Relaxed crystal structures

Zn3TeO4Se2 (P4mm), relaxed in r2SCAN+rVV10:
{"group": "P4mm", "cell": {"a": 5.148, "c": 6.469}, "sites": [["Zn", "1a", 0, 0, 0], ["Zn", "2c", 0.5, 0, 0.2656], ["Te", "1b", 0.5, 0.5, 0.9765], ["Se", "2c", 0.5, 0, 0.629], ["O", "4d", 0.2567, 0.2567, 0.1181]]}

Zn3TeO4Se2 (P213), relaxed in r2SCAN+rVV10:
{"group": "P2_13", "cell": {"a": 9.222}, "sites": [["Zn", "12b", 0.4367, 0.9256, 0.2245], ["Se", "4a", 0.8126, 0.8126, 0.8126], ["Se", "4a", 0.9624, 0.9624, 0.9624], ["O", "4a", 0.4122, 0.4122, 0.4122], ["Te", "4a", 0.211, 0.211, 0.211], ["O", "12b", 0.2562, 0.0162, 0.1849]]}

Zn3TeO4Se2 (P1), relaxed in r2SCAN+rVV10:
{"group": "P1", "cell": {"a": 6.272, "b": 6.374, "c": 35.315, "alpha": 86.98, "beta": 90.53, "gamma": 119.27}, "sites": [["Te", "1a", 0, 0, 0], ["Zn", "1a", 0.5006, 0.0012, 0.0003], ["Zn", "1a", -0.0013, 0.4994, 0.0003], ["Zn", "1a", 0.5008, 0.4994, 0.0004], ["O", "1a", 0.143, 0.2835, 0.0299], ["O", "1a", 0.699, 0.8435, 0.0301], ["O", "1a", 0.148, 0.8429, 0.03], ["O", "1a", 0.6646, 0.3272, 0.0251], ["Zn", "1a", 0.1552, 0.3012, 0.0853], ["Zn", "1a", 0.6598, 0.807, 0.0855], ["Zn", "1a", 0.1568, 0.8074, 0.0854], ["Zn", "1a", 0.6579, 0.308, 0.0796], ["O", "1a", -0.0108, -0.0319, 0.1054], ["O", "1a", 0.4917, -0.0267, 0.1026], ["O", "1a", -0.0121, 0.4692, 0.1021], ["O", "1a", 0.4907, 0.469, 0.1023], ["Zn", "1a", -0.0177, -0.0514, 0.1599], ["Zn", "1a", 0.4885, -0.0396, 0.1587], ["Zn", "1a", -0.0297, 0.4448, 0.1581], ["Zn", "1a", 0.4896, 0.4438, 0.1584], ["O", "1a", 0.1475, 0.2776, 0.1775], ["O", "1a", 0.6412, 0.7691, 0.1786], ["O", "1a", 0.1476, 0.7693, 0.1786], ["O", "1a", 0.6459, 0.2717, 0.1781], ["Zn", "1a", 0.1292, 0.2409, 0.2313], ["Zn", "1a", 0.6584, 0.7625, 0.2326], ["Zn", "1a", 0.13, 0.7648, 0.2325], ["O", "1a", -0.0255, -0.0768, 0.2551], ["O", "1a", 0.481, -0.0646, 0.2506], ["O", "1a", 0.4792, 0.4053, 0.2495], ["O", "1a", 0.9507, 0.4091, 0.2511], ["Te", "1a", 0.6312, 0.2392, 0.2729], ["O", "1a", 0.8568, 0.7162, 0.9702], ["O", "1a", 0.3021, 0.157, 0.9702], ["O", "1a", 0.8514, 0.1577, 0.9702], ["O", "1a", 0.3354, 0.6724, 0.9762], ["Zn", "1a", 0.8523, 0.7144, 0.9139], ["Zn", "1a", 0.3278, 0.1873, 0.9142], ["Zn", "1a", 0.8488, 0.1869, 0.9143], ["Zn", "1a", 0.3415, 0.6895, 0.9224], ["O", "1a", 0.012, 0.0361, 0.8928], ["O", "1a", 0.5068, 0.0245, 0.8984], ["O", "1a", 0.0117, 0.531, 0.8989], ["O", "1a", 0.5099, 0.531, 0.8983], ["Zn", "1a", 0.5033, 0.023, 0.8444], ["Zn", "1a", 0.0395, 0.5572, 0.8448], ["Zn", "1a", 0.5062, 0.5571, 0.8439], ["O", "1a", 0.8663, 0.745, 0.8291], ["O", "1a", 0.3367, 0.2146, 0.8258], ["O", "1a", 0.8583, 0.2171, 0.8259], ["O", "1a", 0.3529, 0.7239, 0.8199], ["Te", "1a", 0.018, 0.0594, 0.8054], ["Se", "1a", 0.0685, 0.1516, 0.4027], ["Te", "1a", 0.4727, 0.169, 0.4175], ["Se", "1a", 0.3136, 0.7202, 0.4118], ["Se", "1a", 0.3661, 0.7146, 0.345], ["Te", "1a", 0.738, 0.6646, 0.3404], ["Se", "1a", 0.0487, 0.1085, 0.3357], ["Se", "1a", 0.2403, 0.6758, 0.5744], ["Se", "1a", 0.6149, 0.6811, 0.5797], ["Se", "1a", 0.4868, 0.2688, 0.5771], ["Se", "1a", 0.5122, 0.2394, 0.5109], ["Se", "1a", 0.8892, 0.2467, 0.503], ["Se", "1a", 0.164, 0.6601, 0.5086], ["Se", "1a", 0.238, 0.5605, 0.7344], ["Te", "1a", 0.6517, 0.586, 0.7378], ["Se", "1a", 0.5025, 0.1389, 0.7361], ["Se", "1a", 0.5015, 0.1136, 0.6692], ["Te", "1a", -0.1094, 0.0966, 0.6569], ["Se", "1a", 0.1652, 0.5373, 0.6678]]}

Zn3TeO4Se2 (P21), relaxed in r2SCAN+rVV10:
{"group": "P2_1", "cell": {"a": 5.572, "b": 5.205, "c": 24.509, "beta": 89.88}, "sites": [["Zn", "2a", 0.0851, -0.0111, 0.0328], ["O", "2a", 0.0861, 0.3661, 0.0314], ["Zn", "2a", 0.4187, 0.4846, 0.0324], ["O", "2a", 0.4191, 0.8644, 0.035], ["Zn", "2a", 0.594, -0.0116, 0.0983], ["O", "2a", 0.5933, 0.3644, 0.097], ["Zn", "2a", 0.9286, 0.4848, 0.1], ["O", "2a", 0.9224, 0.8629, 0.0989], ["Zn", "2a", 0.0741, 0, 0.1644], ["O", "2a", 0.1031, 0.3596, 0.1606], ["Zn", "2a", 0.424, 0.4654, 0.1637], ["O", "2a", 0.4327, 0.8583, 0.1706], ["O", "2a", 0.583, 0.3075, 0.2263], ["O", "2a", 0.8908, 0.8756, 0.2259], ["Te", "2a", 0.5751, 0.9601, 0.2421], ["Te", "2a", -0.0224, 0.4762, 0.3037], ["Se", "2a", 0.1515, 0.8113, 0.3681], ["Se", "2a", 0.8305, 0.1184, 0.366], ["Se", "2a", 0.2968, 0.3882, 0.4685], ["Se", "2a", 0.6705, 0.5626, 0.4603]]}

Zn3TeO4Se2 (P21), relaxed in r2SCAN+rVV10:
{"group": "P2_1", "cell": {"a": 5.608, "b": 5.162, "c": 49.612, "beta": 92.22}, "sites": [["Zn", "2a", 0.0968, 0.9765, 0.0142], ["O", "2a", 0.0961, 0.3563, 0.0168], ["Zn", "2a", 0.4303, 0.4786, 0.0165], ["O", "2a", 0.4257, 0.8599, 0.0176], ["Zn", "2a", 0.6024, -0.008, 0.0493], ["O", "2a", 0.6099, 0.3582, 0.047], ["Zn", "2a", 0.9333, 0.4438, 0.0497], ["O", "2a", 0.9409, 0.8495, 0.0476], ["O", "2a", 0.0599, 0.2504, 0.0845], ["O", "2a", 0.471, 0.927, 0.0858], ["Te", "2a", 0.1288, 0.8894, 0.0848], ["Zn", "2a", 0.6368, -0.0015, 0.1211], ["O", "2a", 0.6489, 0.3651, 0.1223], ["Zn", "2a", 0.9717, 0.4462, 0.1201], ["O", "2a", 0.9807, 0.8579, 0.1223], ["Zn", "2a", 0.1638, 0.989, 0.1551], ["O", "2a", 0.1616, 0.3664, 0.1524], ["Zn", "2a", 0.4957, 0.4837, 0.1532], ["O", "2a", 0.4929, 0.8671, 0.1543], ["Zn", "2a", 0.6752, 0.9891, 0.1861], ["O", "2a", 0.6751, 0.3668, 0.1863], ["Zn", "2a", 0.0088, 0.4814, 0.1862], ["O", "2a", 0.0027, 0.8632, 0.1864], ["Zn", "2a", 0.1646, -0.0011, 0.2192], ["O", "2a", 0.1943, 0.3608, 0.2164], ["Zn", "2a", 0.5145, 0.4648, 0.2188], ["O", "2a", 0.5245, 0.8613, 0.2219], ["O", "2a", 0.679, 0.3112, 0.2504], ["O", "2a", -0.0101, 0.8787, 0.2494], ["Te", "2a", 0.6785, 0.9594, 0.2574], ["Te", "2a", 0.0972, 0.4733, 0.2882], ["Se", "2a", 0.2732, 0.8081, 0.3209], ["Se", "2a", 0.9529, 0.1164, 0.3186], ["Se", "2a", 0.4405, 0.3917, 0.3719], ["Se", "2a", 0.8062, 0.5651, 0.3644], ["Se", "2a", 0.8773, 0.8926, 0.3993], ["Se", "2a", 0.5122, 0.0667, 0.4071], ["Se", "2a", 0.0408, 0.3364, 0.4473], ["Se", "2a", 0.3547, 0.6381, 0.4551], ["Te", "2a", 0.167, 0.9938, 0.4827]]}

Zn3TeO4Se2 (P21), no spin, relaxed in r2SCAN+rVV10:
{"group": "P2_1", "cell": {"a": 5.584, "b": 5.176, "c": 49.455, "beta": 88.18}, "sites": [["Zn", "2a", 0.3671, 0.9889, 0.1529], ["O", "2a", 0.3686, 0.3682, 0.1522], ["Zn", "2a", 0.7011, 0.4848, 0.1527], ["O", "2a", 0.7004, 0.8664, 0.1544], ["Zn", "2a", 0.8678, 0.9887, 0.1857], ["O", "2a", 0.8673, 0.3668, 0.1848], ["Zn", "2a", 0.2024, 0.4851, 0.1863], ["O", "2a", 0.1961, 0.8653, 0.1858], ["Zn", "2a", 0.339, 0.0005, 0.2184], ["O", "2a", 0.3688, 0.3623, 0.2165], ["Zn", "2a", 0.6893, 0.4663, 0.218], ["O", "2a", 0.6971, 0.8609, 0.2215], ["O", "2a", 0.8383, 0.3114, 0.2493], ["O", "2a", 0.1473, 0.8786, 0.249], ["Te", "2a", 0.83, 0.9618, 0.257], ["Zn", "2a", 0.2061, 0.489, 0.1202], ["O", "2a", 0.2042, 0.8683, 0.121], ["Zn", "2a", 0.872, 0.9854, 0.1211], ["O", "2a", 0.872, 0.367, 0.1192], ["Zn", "2a", 0.7048, 0.4888, 0.0877], ["O", "2a", 0.7037, 0.8664, 0.0893], ["Zn", "2a", 0.3697, 0.9836, 0.0867], ["O", "2a", 0.3768, 0.3642, 0.0874], ["Zn", "2a", 0.2324, 0.4976, 0.0547], ["O", "2a", 0.2012, 0.8593, 0.0566], ["Zn", "2a", 0.8823, 0.9713, 0.0565], ["O", "2a", 0.8774, 0.3621, 0.0512], ["O", "2a", 0.7125, 0.8143, 0.0272], ["O", "2a", 0.4285, 0.3526, 0.0255], ["Te", "2a", 0.732, 0.4735, 0.0167], ["Te", "2a", 0.2298, 0.4753, 0.2877], ["Se", "2a", 0.3841, 0.8099, 0.3206], ["Se", "2a", 0.0649, 0.1184, 0.3181], ["Se", "2a", 0.5181, 0.3931, 0.3718], ["Se", "2a", 0.8895, 0.5666, 0.364], ["Se", "2a", 0.9412, 0.8938, 0.3989], ["Se", "2a", 0.5702, 0.068, 0.407], ["Se", "2a", 0.0734, 0.3377, 0.4471], ["Se", "2a", 0.3833, 0.6391, 0.4551], ["Te", "2a", 0.1775, 0.995, 0.4825]]}

Zn3TeO4Se2 (P1), relaxed in r2SCAN+rVV10:
{"group": "P1", "cell": {"a": 5.453, "b": 5.175, "c": 42.523, "alpha": 92.61, "beta": 89.89, "gamma": 90.59}, "sites": [["Te", "1a", 0, 0.42, 0], ["Zn", "1a", 0.5105, 0.913, -0.0013], ["O", "1a", 0.6853, 0.2489, 0.9902], ["O", "1a", 0.8609, 0.7214, 0.9831], ["O", "1a", 0.3135, 0.5877, 0.0104], ["O", "1a", 0.1435, 0.1104, 0.014], ["Zn", "1a", 0.957, 0.9062, 0.0437], ["O", "1a", 0.873, 0.5311, 0.0401], ["Zn", "1a", 0.5216, 0.3991, 0.04], ["O", "1a", 0.5936, 1.0183, 0.0485], ["O", "1a", 0.4516, 0.5618, 0.0813], ["O", "1a", 0.1285, 0.9822, 0.0824], ["Te", "1a", 0.4568, 0.9156, 0.0895], ["Zn", "1a", 0.0788, 0.922, 0.9562], ["O", "1a", 0.1215, 0.3137, 0.9573], ["Zn", "1a", 0.4871, 0.4474, 0.9591], ["O", "1a", 0.4171, 0.8167, 0.9545], ["Zn", "1a", 0.5963, -0.0685, 0.9183], ["O", "1a", 0.6118, 0.3117, 0.9184], ["Zn", "1a", 0.9517, 0.4337, 0.9176], ["O", "1a", 0.9358, 0.8103, 0.9158], ["Zn", "1a", 0.1086, -0.0818, 0.8785], ["O", "1a", 0.1117, 0.2988, 0.8795], ["Zn", "1a", 0.4545, 0.4197, 0.8797], ["O", "1a", 0.4468, 0.7981, 0.8788], ["Zn", "1a", 0.6118, -0.0958, 0.8406], ["O", "1a", 0.6111, 0.2845, 0.8409], ["Zn", "1a", 0.9537, 0.4038, 0.8405], ["O", "1a", 0.9508, 0.7829, 0.8399], ["Zn", "1a", 0.1138, -0.1109, 0.8016], ["O", "1a", 0.111, 0.2695, 0.8017], ["Zn", "1a", 0.4538, 0.3899, 0.8022], ["O", "1a", 0.4529, 0.7694, 0.802], ["Zn", "1a", 0.6139, -0.1247, 0.7634], ["O", "1a", 0.6108, 0.2554, 0.7634], ["Zn", "1a", 0.9532, 0.3745, 0.763], ["O", "1a", 0.9532, 0.7541, 0.7631], ["Zn", "1a", 0.1131, 0.859, 0.7244], ["O", "1a", 0.1089, 0.2398, 0.7237], ["Zn", "1a", 0.4515, 0.3626, 0.7249], ["O", "1a", 0.4517, 0.741, 0.7253], ["Zn", "1a", 0.6045, 0.8438, 0.6854], ["O", "1a", 0.6066, 0.2241, 0.6862], ["Zn", "1a", 0.944, 0.3484, 0.6862], ["O", "1a", 0.946, 0.7253, 0.6863], ["Zn", "1a", 0.4628, 0.3454, 0.6477], ["O", "1a", 0.4389, 0.7082, 0.6492], ["Zn", "1a", 0.1106, 0.8102, 0.6473], ["O", "1a", 0.0969, 0.2031, 0.644], ["O", "1a", 0.959, 0.6399, 0.6103], ["O", "1a", 0.6348, 0.2108, 0.6109], ["Te", "1a", 0.9601, 0.286, 0.6021], ["Te", "1a", 0.0183, 0.4268, 0.1309], ["Se", "1a", 0.9035, 0.1036, 0.1716], ["Se", "1a", 0.2234, 0.7899, 0.163], ["Se", "1a", 0.6988, 0.6967, 0.2313], ["Se", "1a", 0.4188, 1.0249, 0.2502], ["Se", "1a", 0.4152, 0.366, 0.214], ["Te", "1a", 0.2394, 0.6365, 0.3092], ["Se", "1a", 0.9158, -0.0284, 0.3268], ["Se", "1a", 0.9295, 0.2962, 0.2885], ["Te", "1a", 0.7404, 0.5753, 0.3854], ["Se", "1a", 0.4294, -0.0898, 0.4058], ["Se", "1a", 0.4176, 0.2345, 0.3674], ["Se", "1a", 0.2017, 0.5164, 0.4637], ["Se", "1a", 0.9154, -0.1579, 0.4801], ["Se", "1a", 0.9238, 0.1834, 0.4441], ["Te", "1a", 0.5384, 0.7806, 0.5646], ["Se", "1a", 0.4077, 0.0973, 0.524], ["Se", "1a", 0.729, 0.4177, 0.5312]]}

Zn3TeO4Se2 (P21), relaxed in r2SCAN+rVV10:
{"group": "P2_1", "cell": {"a": 5.445, "b": 5.217, "c": 47.849, "beta": 92.22}, "sites": [["Te", "2a", 0.0253, 0.4188, 0.1582], ["Zn", "2a", 0.5341, 0.9147, 0.157], ["O", "2a", 0.7082, 0.2532, 0.1496], ["O", "2a", 0.8797, 0.7272, 0.1435], ["O", "2a", 0.3413, 0.581, 0.1671], ["O", "2a", 0.1743, 0.1035, 0.1703], ["Zn", "2a", -0.0024, 0.8862, 0.1964], ["O", "2a", 0.9122, 0.5146, 0.1939], ["Zn", "2a", 0.5619, 0.382, 0.1934], ["O", "2a", 0.6354, -0.0014, 0.2009], ["O", "2a", 0.4948, 0.5331, 0.2296], ["O", "2a", 0.1806, 0.9588, 0.2307], ["Te", "2a", 0.5105, 0.8803, 0.2372], ["Zn", "2a", 0.0871, 0.9393, 0.1196], ["O", "2a", 0.1321, 0.3295, 0.1202], ["Zn", "2a", 0.4971, 0.4652, 0.1221], ["O", "2a", 0.4265, 0.8347, 0.1179], ["Zn", "2a", 0.5924, 0.9656, 0.0857], ["O", "2a", 0.6098, 0.3427, 0.0861], ["Zn", "2a", 0.9475, 0.4678, 0.0854], ["O", "2a", 0.932, 0.8422, 0.0837], ["Zn", "2a", 0.0921, 0.9667, 0.0506], ["O", "2a", 0.0984, 0.3437, 0.0519], ["Zn", "2a", 0.4389, 0.468, 0.0518], ["O", "2a", 0.4315, 0.844, 0.0507], ["Zn", "2a", 0.583, 0.967, 0.0168], ["O", "2a", 0.586, 0.3441, 0.0176], ["Zn", "2a", 0.9264, 0.4668, 0.0175], ["O", "2a", 0.923, 0.8433, 0.0164], ["Te", "2a", 0.1222, 0.3615, 0.2723], ["Se", "2a", 0.9328, 0.0233, 0.303], ["Se", "2a", 0.2626, 0.7191, 0.3053], ["Se", "2a", 0.8077, 0.4534, 0.353], ["Se", "2a", 0.426, 0.2808, 0.356], ["Se", "2a", 0.4559, 0.9453, 0.3923], ["Se", "2a", 0.8434, 0.7879, 0.3891], ["Te", "2a", 0.2252, 0.42, 0.4375], ["Se", "2a", 0.5142, 0.1473, 0.4686], ["Se", "2a", 0.9668, 0.7045, 0.4685], ["Zn", "2a", 0.7492, 0.4274, 0.4997]]}

Zn3TeO4Se2 (P21), relaxed in r2SCAN+rVV10:
{"group": "P2_1", "cell": {"a": 5.33, "b": 5.26, "c": 46.323, "beta": 87.65}, "sites": [["Zn", "2a", 0.5375, 0.3496, 0.0186], ["O", "2a", 0.6012, -0.0348, 0.0193], ["Zn", "2a", 0.9693, 0.8139, 0.0196], ["O", "2a", 0.884, 0.4507, 0.016], ["Te", "2a", 0.4623, 0.873, 0.0579], ["Zn", "2a", 0.973, 0.3692, 0.0569], ["O", "2a", 0.7728, 0.7066, 0.0662], ["O", "2a", 0.6068, 0.1841, 0.0711], ["O", "2a", 0.1521, 0.0355, 0.0487], ["O", "2a", 0.3194, 0.5674, 0.043], ["Zn", "2a", 0.9546, 0.8996, 0.0961], ["Zn", "2a", 0.4382, 0.399, 0.1016], ["O", "2a", 0.0656, 0.2742, 0.101], ["O", "2a", 0.3229, 0.7741, 0.096], ["Te", "2a", 0.9309, 0.37, 0.1396], ["Zn", "2a", 0.4191, 0.8683, 0.139], ["O", "2a", 0.6167, 0.194, 0.1319], ["O", "2a", 0.7788, 0.6753, 0.1252], ["O", "2a", 0.2462, 0.535, 0.148], ["O", "2a", 0.0783, 0.06, 0.1533], ["Zn", "2a", 0.8741, 0.8371, 0.1794], ["O", "2a", 0.7961, 0.4654, 0.1766], ["Zn", "2a", 0.4393, 0.33, 0.1768], ["O", "2a", 0.5078, 0.9496, 0.1851], ["O", "2a", 0.3443, 0.4839, 0.2138], ["O", "2a", 0.0261, 0.9075, 0.2156], ["Te", "2a", 0.3579, 0.8271, 0.2223], ["Te", "2a", 0.9446, 0.3066, 0.2592], ["Se", "2a", 0.725, -0.0304, 0.2903], ["Se", "2a", 0.0524, 0.6617, 0.2942], ["Se", "2a", 0.5985, 0.4595, 0.3431], ["Se", "2a", 0.2737, 0.2264, 0.3682], ["Se", "2a", 0.8106, 0.7679, 0.3704], ["Zn", "2a", 0.0356, 0.4966, 0.4021], ["Zn", "2a", 0.5151, 0.9924, 0.4022], ["Se", "2a", 0.2727, 0.7353, 0.4357], ["Se", "2a", 0.7743, 0.2348, 0.4339], ["Zn", "2a", 0.5189, 0.4831, 0.4673], ["Zn", "2a", 0.0064, 0.988, 0.4674], ["Se", "2a", 0.2504, 0.2364, 0.4997]]}

Zn3TeO4Se2 (P1), relaxed in r2SCAN+rVV10:
{"group": "P1", "cell": {"a": 5.434, "b": 5.201, "c": 47.912, "alpha": 92.29, "beta": 92.16, "gamma": 90.23}, "sites": [["Te", "1a", 0, 0.42, 0], ["Zn", "1a", 0.5115, 0.912, 0.9985], ["O", "1a", 0.6812, 0.2513, 0.9914], ["O", "1a", 0.8561, 0.7244, 0.9854], ["O", "1a", 0.3152, 0.5886, 0.0093], ["O", "1a", 0.1509, 0.1114, 0.0125], ["Zn", "1a", 0.9739, 0.9006, 0.0382], ["O", "1a", 0.8854, 0.5279, 0.0357], ["Zn", "1a", 0.5338, 0.3941, 0.0351], ["O", "1a", 0.6102, 0.0135, 0.0428], ["O", "1a", 0.4721, 0.5561, 0.0717], ["O", "1a", 0.1549, 0.9797, 0.0729], ["Te", "1a", 0.4869, 0.9077, 0.079], ["Zn", "1a", 0.0634, 0.924, 0.961], ["O", "1a", 0.1066, 0.3152, 0.9621], ["Zn", "1a", 0.4722, 0.4487, 0.9633], ["O", "1a", 0.4028, 0.8176, 0.9595], ["Zn", "1a", 0.5685, 0.9341, 0.927], ["O", "1a", 0.5849, 0.3125, 0.9275], ["Zn", "1a", 0.9239, 0.4366, 0.9265], ["O", "1a", 0.9089, 0.8114, 0.9254], ["Zn", "1a", 0.0685, 0.9211, 0.892], ["O", "1a", 0.0731, 0.2996, 0.8931], ["Zn", "1a", 0.4154, 0.4224, 0.8928], ["O", "1a", 0.4082, 0.7991, 0.8922], ["Zn", "1a", 0.5593, 0.9069, 0.858], ["O", "1a", 0.5604, 0.2854, 0.8587], ["Zn", "1a", 0.9025, 0.4067, 0.8583], ["O", "1a", 0.8995, 0.7839, 0.858], ["Zn", "1a", 0.0496, 0.8925, 0.8238], ["O", "1a", 0.0495, 0.2708, 0.8242], ["Zn", "1a", 0.3918, 0.3928, 0.824], ["O", "1a", 0.39, 0.7706, 0.824], ["Zn", "1a", 0.5362, 0.8783, 0.7893], ["O", "1a", 0.538, 0.2567, 0.7898], ["Zn", "1a", 0.8801, 0.378, 0.7896], ["O", "1a", 0.8768, 0.7556, 0.7901], ["Zn", "1a", 0.0233, 0.8642, 0.7557], ["O", "1a", 0.0288, 0.2421, 0.7554], ["Zn", "1a", 0.3709, 0.3658, 0.7552], ["O", "1a", 0.3631, 0.743, 0.7555], ["Zn", "1a", 0.4995, 0.8493, 0.72], ["O", "1a", 0.519, 0.2271, 0.7213], ["Zn", "1a", 0.8588, 0.3491, 0.7213], ["O", "1a", 0.8408, 0.7256, 0.7229], ["Zn", "1a", -0.0274, 0.811, 0.6872], ["O", "1a", 0.0237, 0.2006, 0.6868], ["Zn", "1a", 0.3839, 0.337, 0.685], ["O", "1a", 0.3141, 0.706, 0.6877], ["Te", "1a", 0.8821, 0.2712, 0.6488], ["Zn", "1a", 0.3692, 0.7708, 0.6477], ["O", "1a", 0.5803, 0.1128, 0.6598], ["O", "1a", 0.7576, 0.5915, 0.6624], ["O", "1a", 0.192, 0.4197, 0.6384], ["O", "1a", 0.0177, -0.0492, 0.6362], ["Zn", "1a", 0.782, 0.7329, 0.6151], ["O", "1a", 0.7379, 0.3473, 0.6128], ["Zn", "1a", 0.3911, 0.1967, 0.6141], ["O", "1a", 0.4538, 0.8384, 0.6087], ["Se", "1a", 0.297, 0.4068, 0.5649], ["Se", "1a", -0.047, 0.6899, 0.5658], ["Te", "1a", 0.0499, 0.0586, 0.5354], ["Te", "1a", 0.0791, 0.4048, 0.1147], ["Se", "1a", 0.9479, 0.0854, 0.1503], ["Se", "1a", 0.2669, 0.7703, 0.1448], ["Se", "1a", 0.7521, 0.6744, 0.2048], ["Se", "1a", 0.4799, 1.0039, 0.2217], ["Se", "1a", 0.4603, 0.3461, 0.1899], ["Te", "1a", 0.3066, 0.6124, 0.2741], ["Se", "1a", 0.9893, 0.9495, 0.2898], ["Se", "1a", 0.9892, 0.2752, 0.2558], ["Te", "1a", 0.824, 0.5518, 0.3416], ["Se", "1a", 0.5209, 0.8882, 0.3598], ["Se", "1a", 0.4949, 0.2144, 0.3257], ["Se", "1a", 0.2994, 0.4899, 0.411], ["Se", "1a", 0.0178, 0.8169, 0.4259], ["Se", "1a", 0.0145, 0.1623, 0.3937], ["Te", "1a", 0.8529, 0.4202, 0.4759], ["Se", "1a", 0.5591, 0.7576, 0.4963], ["Se", "1a", 0.5238, 0.0773, 0.4621]]}

Zn3TeO4Se2 (P21), relaxed in r2SCAN+rVV10:
{"group": "P2_1", "cell": {"a": 6.164, "b": 5.101, "c": 10.206, "beta": 92.66}, "sites": [["Zn", "2a", 0.8465, 0.99, 0.0026], ["O", "2a", 0.8657, 0.3713, 0.0219], ["Zn", "2a", 0.3916, -0.0242, 0.097], ["O", "2a", 0.4304, 0.3548, 0.0666], ["Zn", "2a", 0.6861, 0.4755, 0.1725], ["O", "2a", 0.7193, 0.8699, 0.1932], ["O", "2a", 0.8757, 0.3474, 0.3157], ["Te", "2a", 0.819, 1.0023, 0.3645], ["Se", "2a", 0.2377, 0.7939, 0.3014], ["Se", "2a", 0.4102, 0.159, 0.403]]}

Zn3O2(TeO3) (P21), no spin, relaxed in r2SCAN+rVV10:
{"group": "P2_1", "cell": {"a": 5.706, "b": 5.103, "c": 8.766, "beta": 83.88}, "sites": [["Zn", "2a", 0.8331, 0.99, -0.0011], ["O", "2a", 0.8471, 0.3706, -0.0059], ["Zn", "2a", 0.2944, 0.9956, 0.187], ["O", "2a", 0.3438, 0.3566, 0.1506], ["Zn", "2a", 0.6468, 0.4786, 0.1776], ["O", "2a", 0.638, 0.8685, 0.2194], ["O", "2a", 0.7769, 0.33, 0.3536], ["Te", "2a", 0.7696, 0.9806, 0.4088], ["O", "2a", 0.0746, 0.8695, 0.3532]]}

Zn3TeO4Se2 (P1), no spin, relaxed in r2SCAN+rVV10:
{"group": "P1", "cell": {"a": 5.51, "b": 5.199, "c": 41.924, "alpha": 92.76, "beta": 90.38, "gamma": 89.94}, "sites": [["Te", "1a", 0.003, 0.362, 0.8452], ["Zn", "1a", 0.5012, 0.8635, 0.8456], ["O", "1a", 0.6939, 0.2029, 0.8346], ["O", "1a", 0.8672, 0.6728, 0.8312], ["O", "1a", 0.3125, 0.5199, 0.8561], ["O", "1a", 0.1387, 0.0511, 0.8594], ["Zn", "1a", 0.9288, 0.8562, 0.8879], ["O", "1a", 0.884, 0.4627, 0.8884], ["Zn", "1a", 0.5247, 0.3282, 0.8859], ["O", "1a", 0.5897, 0.9579, 0.8902], ["Zn", "1a", 0.4144, 0.843, 0.927], ["O", "1a", 0.3988, 0.465, 0.927], ["Zn", "1a", 0.0645, 0.3426, 0.9276], ["O", "1a", 0.0772, 0.966, 0.9287], ["Zn", "1a", 0.9045, 0.8562, 0.9662], ["O", "1a", 0.8983, 0.4788, 0.9651], ["Zn", "1a", 0.5627, 0.3577, 0.9659], ["O", "1a", 0.5677, 0.9794, 0.9674], ["Zn", "1a", 0.3966, 0.8702, 0.0047], ["O", "1a", 0.3951, 0.4943, 0.0042], ["Zn", "1a", 0.0567, 0.3751, 0.0055], ["O", "1a", 0.0647, 0.9969, 0.0051], ["Zn", "1a", 0.9162, 0.8747, 0.0437], ["O", "1a", 0.8877, 0.5137, 0.0415], ["Zn", "1a", 0.563, 0.4089, 0.0435], ["O", "1a", 0.5546, 0.0173, 0.0473], ["O", "1a", 0.4114, 0.5807, 0.0807], ["O", "1a", 0.0959, 0.0096, 0.0804], ["Te", "1a", 0.4168, 0.9325, 0.0894], ["Zn", "1a", 0.0772, 0.8675, 0.8027], ["O", "1a", 0.1217, 0.262, 0.8019], ["Zn", "1a", 0.4827, 0.3986, 0.805], ["O", "1a", 0.4163, 0.7683, 0.8011], ["Zn", "1a", 0.5909, 0.8835, 0.7644], ["O", "1a", 0.6059, 0.2616, 0.7636], ["Zn", "1a", 0.9408, 0.3816, 0.7626], ["O", "1a", 0.9278, 0.7582, 0.762], ["Zn", "1a", 0.0971, 0.8656, 0.7241], ["O", "1a", 0.1008, 0.2458, 0.7238], ["Zn", "1a", 0.4385, 0.3718, 0.7252], ["O", "1a", 0.4327, 0.7481, 0.7251], ["Zn", "1a", 0.5879, 0.8512, 0.6852], ["O", "1a", 0.5952, 0.2302, 0.6863], ["Zn", "1a", 0.9276, 0.3552, 0.686], ["O", "1a", 0.9266, 0.7304, 0.6858], ["Zn", "1a", 0.4448, 0.3522, 0.6475], ["O", "1a", 0.4182, 0.7134, 0.6488], ["Zn", "1a", 0.0927, 0.8163, 0.6468], ["O", "1a", 0.0833, 0.209, 0.6436], ["O", "1a", 0.938, 0.6444, 0.6096], ["O", "1a", 0.6213, 0.2165, 0.6108], ["Te", "1a", 0.9407, 0.2919, 0.6013], ["Te", "1a", -0.0007, 0.4351, 0.1268], ["Se", "1a", 0.8644, 0.1189, 0.1677], ["Se", "1a", 0.1813, 0.8013, 0.1611], ["Se", "1a", 0.6601, 0.7034, 0.2286], ["Se", "1a", 0.3865, 0.0348, 0.2482], ["Se", "1a", 0.3778, 0.3749, 0.2118], ["Te", "1a", 0.2032, 0.6441, 0.3073], ["Se", "1a", 0.885, 0.9827, 0.3252], ["Se", "1a", 0.8965, 0.3061, 0.2865], ["Te", "1a", 0.7067, 0.5819, 0.3837], ["Se", "1a", 0.4021, 0.9204, 0.4046], ["Se", "1a", 0.3867, 0.2438, 0.3659], ["Se", "1a", 0.1711, 0.5224, 0.4624], ["Se", "1a", 0.8908, 0.8513, 0.4793], ["Se", "1a", 0.8954, 0.1915, 0.4428], ["Te", "1a", 0.5187, 0.7912, 0.5642], ["Se", "1a", 0.3812, 0.1078, 0.5233], ["Se", "1a", 0.6988, 0.4249, 0.5299]]}

Zn3TeO4Se2 (P21/c), relaxed in r2SCAN+rVV10:
{"group": "P2_1/c", "cell": {"a": 8.913, "b": 4.964, "c": 15.032, "beta": 102.05}, "sites": [["Zn", "4e", 0.0135, 0.1993, 0.0787], ["Zn", "4e", 0.1044, 0.728, 0.2306], ["Zn", "4e", 0.2392, 0.1996, 0.8796], ["Te", "4e", 0.279, 0.6248, 0.0632], ["Se", "4e", 0.3467, 0.537, 0.7878], ["Se", "4e", 0.4392, 0.6539, 0.4087], ["O", "4e", 0.0516, 0.0099, 0.8223], ["O", "4e", 0.145, 0.5811, 0.5321], ["O", "4e", 0.1617, 0.0598, 0.4629], ["O", "4e", 0.1607, 0.0384, 0.6437]]}
